Relaxed structures: I41md NbP(001) on P-6m2 WN(0001)

3 cells of NbP(001) on 5 of WN(0001), with [1-10] along [1-100]; the film is strained by +4.5% and +0.5% in the plane and −2.1% along its normal. The learned potential PET-MAD placed the film on the substrate, for up to three pairs of terminations. DFT then relaxed up to 6 Å on each side of the interface, with the rest of the substrate held and the rest of the film rigid, and the same atoms of each slab alone.

The interface (20 N, 15 Nb, 15 P and 20 W atoms), relaxed in r2SCAN+rVV10:
70
Lattice="0 4.9275 0 -7.1122 -2.4637 0 0 0 38.4" pbc="T T F"
N -7.106 -0.816 7.155
N -4.261 -0.817 7.155
N -5.683 1.647 7.155
N -2.838 1.647 7.155
N -1.416 4.111 7.155
W -7.107 -2.46 8.284
W -5.684 0.004 8.284
W -2.84 0.004 8.284
W -4.262 2.468 8.284
W -1.417 2.468 8.284
N -7.11 -0.819 9.822
N -4.265 -0.819 9.822
N -5.687 1.645 9.822
N -2.842 1.645 9.822
N -1.42 4.109 9.822
W -7.111 -2.462 11.193
W -5.688 0.002 11.193
W -2.843 0.002 11.193
W -4.266 2.466 11.193
W -1.421 2.466 11.193
N -4.267 -0.821 12.621
N -5.69 1.65 12.646
N -2.846 1.646 12.627
N -0.01 1.645 12.639
N -1.423 4.111 12.615
W -4.263 2.472 14.05
W -5.69 0.001 14.062
W -2.838 -0.016 14.084
W -0.018 0.002 14.061
W -1.435 2.469 14.065
N -7.104 -0.8 15.435
N -4.28 -0.815 15.428
N -5.703 1.66 15.411
N -2.833 1.581 15.503
N -1.429 4.098 15.466
W -4.287 2.455 16.847
W -1.406 2.441 16.919
W -7.057 2.466 16.917
W -5.723 0.011 16.959
W -2.852 -0.033 17.02
Nb -5.349 -1.244 19.29
Nb -2.998 1.398 19.263
Nb -0.639 3.741 19.288
P -5.38 1.231 20.163
P -0.616 1.289 20.167
P -2.995 3.85 20.166
Nb -4.177 0.075 22.074
Nb -6.556 2.514 22.063
Nb -1.803 2.55 22.061
P -6.552 0.058 22.977
P -1.806 0.08 22.976
P -4.179 2.539 22.964
Nb -5.365 1.304 24.857
Nb -0.624 1.304 24.857
Nb -2.995 3.767 24.857
P -5.364 -1.158 25.762
P -2.994 1.306 25.762
P -0.623 3.769 25.762
Nb -6.549 0.075 27.629
Nb -1.807 0.075 27.629
Nb -4.178 2.538 27.629
P -4.178 0.075 28.56
P -6.548 2.538 28.56
P -1.807 2.538 28.56
Nb -5.362 -1.153 30.483
Nb -2.991 1.31 30.483
Nb -0.62 3.774 30.483
P -5.364 1.309 31.316
P -0.623 1.309 31.316
P -2.993 3.773 31.316

The strained slab of I41md NbP(001) alone (15 Nb and 15 P atoms), relaxed in r2SCAN+rVV10:
30
Lattice="0 4.9275 0 -7.1122 -2.4637 0 0 0 25.6" pbc="T T F"
Nb -5.371 -1.149 6.849
Nb -3 1.315 6.849
Nb -0.629 3.779 6.849
P -5.371 1.315 7.425
P -0.629 1.315 7.425
P -3 3.779 7.425
Nb -4.185 0.083 9.39
Nb -6.556 2.547 9.39
Nb -1.815 2.547 9.39
P -6.556 0.083 10.323
P -1.815 0.083 10.323
P -4.185 2.547 10.323
Nb -5.371 1.315 12.212
Nb -0.629 1.315 12.212
Nb -3 3.779 12.212
P -5.37 -1.147 13.118
P -2.999 1.317 13.118
P -0.628 3.781 13.118
Nb -6.554 0.086 14.984
Nb -1.813 0.086 14.984
Nb -4.183 2.55 14.984
P -4.183 0.086 15.915
P -1.812 2.55 15.915
P -6.554 2.55 15.915
Nb -5.367 -1.142 17.838
Nb -2.996 1.322 17.838
Nb -0.626 3.786 17.838
P -5.37 1.321 18.671
P -0.628 1.321 18.671
P -2.999 3.784 18.671

The interface (20 N, 15 Nb, 15 P and 20 W atoms), relaxed in r2SCAN+rVV10:
70
Lattice="0 4.9275 0 -7.1122 -2.4637 0 0 0 38.4" pbc="T T F"
W -7.106 -2.457 7.438
W -5.683 0.006 7.438
W -2.838 0.006 7.438
W -4.261 2.47 7.438
W -1.416 2.47 7.438
N -7.104 -0.817 8.865
N -4.26 -0.817 8.865
N -5.682 1.647 8.865
N -2.837 1.647 8.865
N -1.415 4.111 8.865
W -7.103 -2.459 10.241
W -5.681 0.005 10.241
W -2.836 0.005 10.241
W -4.258 2.469 10.241
W -1.414 2.468 10.241
N -7.109 -0.82 11.689
N -4.264 -0.82 11.689
N -5.686 1.644 11.689
N -2.841 1.644 11.689
N -1.419 4.108 11.689
W -7.111 -2.458 13.129
W -5.698 0.008 13.119
W -2.847 0.006 13.108
W -4.27 2.466 13.118
W -1.418 2.466 13.12
N -4.274 -0.812 14.553
N -2.846 1.634 14.556
N -5.692 1.66 14.566
N -0.003 1.651 14.581
N -1.42 4.098 14.571
W -5.685 0.019 15.996
W -2.848 -0.026 15.961
W -0.011 0.009 16.008
W -1.428 2.447 15.995
W -4.254 2.468 15.979
N -2.865 1.585 17.203
N -5.682 1.669 17.195
N -7.084 -0.793 17.287
N -4.289 -0.802 17.272
N -1.428 4.08 17.275
Nb -3.066 0.3 18.932
Nb -5.611 2.858 18.94
Nb -0.812 2.796 19.032
P -5.526 0.432 19.917
P -3.199 2.74 19.924
P -0.784 0.335 19.961
Nb -4.341 -0.874 21.78
Nb -6.711 1.583 21.809
Nb -1.973 1.594 21.805
P -6.704 -0.88 22.717
P -4.339 1.589 22.722
P -1.977 4.057 22.715
Nb -5.528 0.359 24.598
Nb -0.787 0.359 24.598
Nb -3.157 2.823 24.598
P -3.156 0.361 25.504
P -5.527 2.825 25.504
P -0.785 2.825 25.504
Nb -6.711 -0.87 27.37
Nb -4.341 1.594 27.37
Nb -1.97 4.058 27.37
P -4.34 -0.869 28.302
P -6.711 1.594 28.302
P -1.97 1.594 28.302
Nb -3.153 0.366 30.224
Nb -5.524 2.83 30.224
Nb -0.783 2.83 30.224
P -5.527 0.365 31.058
P -0.785 0.365 31.058
P -3.156 2.829 31.058
